Relaxed surfaces of Au2Sc (I4/mmm)

Miller indices refer to the conventional cell with roughly a = 3.5 Å, c = 8.8 Å. A slab's termination, or an adsorbate's site, needn't be the most stable one. Unless it was free, the lattice is the bulk crystal's, which may come from another functional.

A (110) slab (12 Au and 6 Sc atoms), relaxed in r2SCAN:
18
Lattice="5.0095 0 0 -2.5048 4.3784 0 0 0 27.4238" pbc="T T F"
Sc 0 0 7.459
Au 2.505 1.428 7.481
Au 0 2.951 7.481
Sc 2.505 0 9.944
Au 0 1.417 9.968
Au 2.505 2.962 9.968
Sc 0 0 12.463
Au 2.505 1.429 12.459
Au 0 2.95 12.459
Sc 2.505 0 14.96
Au 0 1.429 14.965
Au 2.505 2.95 14.965
Sc 0 0 17.48
Au 2.505 1.417 17.456
Au 0 2.962 17.456
Au 0 1.428 19.942
Au 2.505 2.951 19.942
Sc 2.505 0 19.965

A (112) slab (14 Au and 7 Sc atoms), relaxed in r2SCAN:
21
Lattice="5.0095 0 0 0 5.0442 0 0 0 29.3641" pbc="T T F"
Au 0 2.499 7.683
Sc 2.505 3.853 8.24
Au 0 0.003 8.854
Au 2.505 1.348 9.499
Sc 0 2.546 10.365
Au 2.505 3.811 11.029
Au 0 0.068 11.815
Sc 2.505 1.318 12.503
Au 0 2.553 13.231
Au 2.505 3.87 13.976
Sc 0 0.069 14.682
Au 2.505 1.312 15.388
Au 0 2.63 16.133
Sc 2.505 3.865 16.861
Au 0 0.07 17.549
Au 2.505 1.372 18.335
Sc 0 2.637 18.999
Au 2.505 3.835 19.865
Au 0 0.136 20.51
Sc 2.505 1.329 21.124
Au 0 2.684 21.681

A (211) slab (20 Au and 10 Sc atoms), relaxed in r2SCAN with the first 12 atoms held:
30
Lattice="5.0442 0 0 1.3129 6.9868 0 0 0 29.9634" pbc="T T F"
Au 3.873 6.558 12.127
Au 5.041 0.896 12.635
Sc 2.557 2.263 13.16
Au 5.117 3.63 13.685
Au 2.553 4.955 14.194
Sc 5.113 6.323 14.719
Au 1.316 0.703 15.244
Au 3.797 2.028 15.753
Sc 1.313 3.395 16.278
Au 3.873 4.762 16.803
Au 1.31 6.087 17.312
Sc 2.557 0.467 17.837
Au 2.532 1.463 7.638
Au 5.01 2.761 7.965
Sc 2.544 4.068 8.543
Au 5.104 5.437 9.014
Au 2.55 6.704 9.479
Sc 3.832 1.109 10.005
Au 1.32 2.484 10.607
Au 3.787 3.811 11.108
Sc 1.312 5.204 11.591
Au 5.102 1.809 18.382
Au 2.537 3.166 18.836
Sc 5.106 4.529 19.377
Au 2.622 5.954 19.918
Au 3.808 0.218 20.626
Sc 1.307 1.616 20.925
Au 3.897 2.911 21.412
Au 1.364 4.288 21.898
Sc 3.918 5.449 22.327
